Relaxed structures: P4/mmm K2PdCl4(201) on F-43m InP(110)

1 cell of K2PdCl4(201) on 3 of InP(110), with [010] along [1-1-2]; the film is strained by +2.9% and −4.3% in the plane and +1.1% along its normal. The learned potential PET-MAD placed the film on the substrate, for up to three pairs of terminations. DFT then relaxed up to 6 Å on each side of the interface, with the rest of the substrate held and the rest of the film rigid, and the same atoms of each slab alone.

The interface (28 Cl, 33 In, 14 K, 33 P and 7 Pd atoms), relaxed in r2SCAN+rVV10:
115
Lattice="4.162 5.886 0 -8.3241 5.886 0 0 0 56" pbc="T T F"
P -2.083 4.235 6.932
P 2.079 4.235 6.932
P -2.083 10.121 6.932
In -4.165 5.468 7.593
In -0.003 5.468 7.593
In -4.165 11.354 7.593
In -2.078 2.93 9.153
In -6.24 8.816 9.153
In -2.078 8.816 9.153
P 0.002 1.466 9.253
P -4.16 7.352 9.253
P 0.002 7.352 9.253
P -2.08 4.383 11.286
P 2.082 4.383 11.286
In -4.16 5.865 11.347
In 0.002 5.865 11.347
P -2.08 10.269 11.286
In -4.16 11.752 11.347
P 0 1.472 13.393
In -2.081 2.943 13.393
In 2.081 2.943 13.393
P -4.162 7.357 13.393
P 0 7.357 13.393
In -2.081 8.829 13.393
In 0 0 15.474
P -6.243 4.414 15.474
P -2.081 4.415 15.474
P 2.081 4.415 15.474
In -4.162 5.886 15.474
In 0 5.886 15.474
P 0 1.472 17.555
In -2.081 2.943 17.555
In 2.081 2.943 17.555
P -4.162 7.357 17.555
P 0 7.357 17.555
In -2.081 8.829 17.555
In 0 0 19.636
P -6.243 4.414 19.636
P -2.081 4.415 19.636
P 2.081 4.415 19.636
In -4.162 5.886 19.636
In 0 5.886 19.636
P 0 1.472 21.717
In -2.081 2.943 21.717
In 2.081 2.943 21.717
P -4.162 7.357 21.717
P 0 7.357 21.717
In -2.081 8.829 21.717
In 0.019 5.846 23.739
In -0.017 0.029 23.822
P -2.075 4.39 23.838
P 2.092 4.379 23.836
In -4.171 5.87 23.779
P -2.107 10.309 23.781
P 0.015 7.441 25.738
P -4.187 7.361 25.844
In -2.1 8.838 25.869
P 0.003 1.453 25.98
In -2.055 2.988 26.014
In 2.066 2.963 25.997
In -0.048 5.648 27.442
In -4.274 5.632 27.694
In -4.069 11.328 27.708
P 1.995 4.388 28.15
P -2.028 9.944 28.114
P -2.098 4.389 28.179
Cl -4.875 7.526 29.503
K -0.036 3.05 30.303
Cl -7.809 6.027 30.424
Pd -5.727 6.539 31.4
Cl -4.028 7.521 32.627
Cl -1.725 1.944 32.908
Cl 0.14 4.707 32.913
K -4.981 10.539 32.881
K -3.036 4.717 32.997
Cl -6.189 5.102 33.162
Pd 0.005 2.776 34.215
Cl -0.131 0.883 35.534
Cl 1.782 3.56 35.486
K -5.288 6.617 35.635
K 0.929 6.568 35.562
Cl -4.134 3.693 35.737
Cl -2.195 6.374 35.67
Pd -2.311 4.445 36.95
Cl -2.427 2.498 38.197
Cl -0.483 5.193 38.175
K 0.671 2.335 38.284
K -1.413 8.225 38.281
Cl -6.5 5.365 38.391
Cl -4.558 8.06 38.366
Pd -4.673 6.115 39.617
Cl -2.845 6.863 40.842
Cl -4.789 4.167 40.864
K -3.774 9.895 40.948
Cl 1.405 3.844 41.032
K -1.691 4.005 40.951
Cl -0.538 1.149 41.057
Pd 1.29 1.899 42.283
Cl -7.133 5.808 43.503
Cl -5.199 8.535 43.494
K -4.017 5.655 43.616
K 2.187 5.678 43.654
Cl -2.84 2.8 43.814
Cl -0.933 5.488 43.804
Pd -1.029 3.54 45.068
K -6.466 7.389 46.082
Cl -1.141 1.56 46.29
Cl 0.796 4.309 46.291
Cl -5.318 4.529 46.403
Cl -3.387 7.256 46.406
K -0.114 7.309 46.429
Pd -3.532 5.312 47.701
K -2.56 9.046 48.772
Cl -3.721 3.431 49.014
Cl -1.832 6.115 49.025

The strained slab of P4/mmm K2PdCl4(201) alone (28 Cl, 14 K and 7 Pd atoms), relaxed in r2SCAN+rVV10:
49
Lattice="4.162 5.886 0 -8.3241 5.886 0 0 0 32" pbc="T T F"
Cl -7.606 6.137 6.64
Cl -5.705 8.87 6.648
K -0.317 2.99 6.677
Pd -5.896 6.971 7.963
K -4.92 10.697 9.072
Cl -1.852 2.058 9.219
Cl 0.083 4.783 9.205
Cl -6.022 5.053 9.266
Cl -4.135 7.736 9.267
K -3.006 4.935 9.475
Pd -0.054 2.839 10.487
Cl -0.175 0.925 11.779
Cl 1.715 3.595 11.768
K -5.388 6.612 11.932
K 0.889 6.594 11.895
Cl -4.171 3.723 12.086
Cl -2.247 6.437 12.077
Pd -2.351 4.474 13.301
Cl -2.467 2.527 14.548
Cl -0.523 5.223 14.526
K 0.631 2.364 14.635
K -1.452 8.254 14.632
Cl -6.54 5.394 14.742
Cl -4.597 8.089 14.716
Pd -4.712 6.144 15.967
Cl -4.829 4.197 17.214
Cl -2.884 6.893 17.192
K -1.73 4.034 17.301
K -3.814 9.924 17.298
Cl -0.578 1.178 17.408
Cl 1.365 3.873 17.383
Pd 1.25 1.928 18.633
Cl -5.239 8.565 19.845
Cl -7.172 5.838 19.853
K -4.056 5.684 19.967
K 2.148 5.707 20.005
Cl -2.88 2.829 20.165
Cl -0.973 5.518 20.155
Pd -1.069 3.569 21.418
K -6.506 7.419 22.432
Cl -1.181 1.589 22.64
Cl 0.757 4.338 22.642
Cl -5.357 4.558 22.753
Cl -3.427 7.285 22.756
K -0.154 7.338 22.78
Pd -3.572 5.341 24.051
K -2.6 9.075 25.122
Cl -3.76 3.461 25.364
Cl -1.872 6.144 25.375
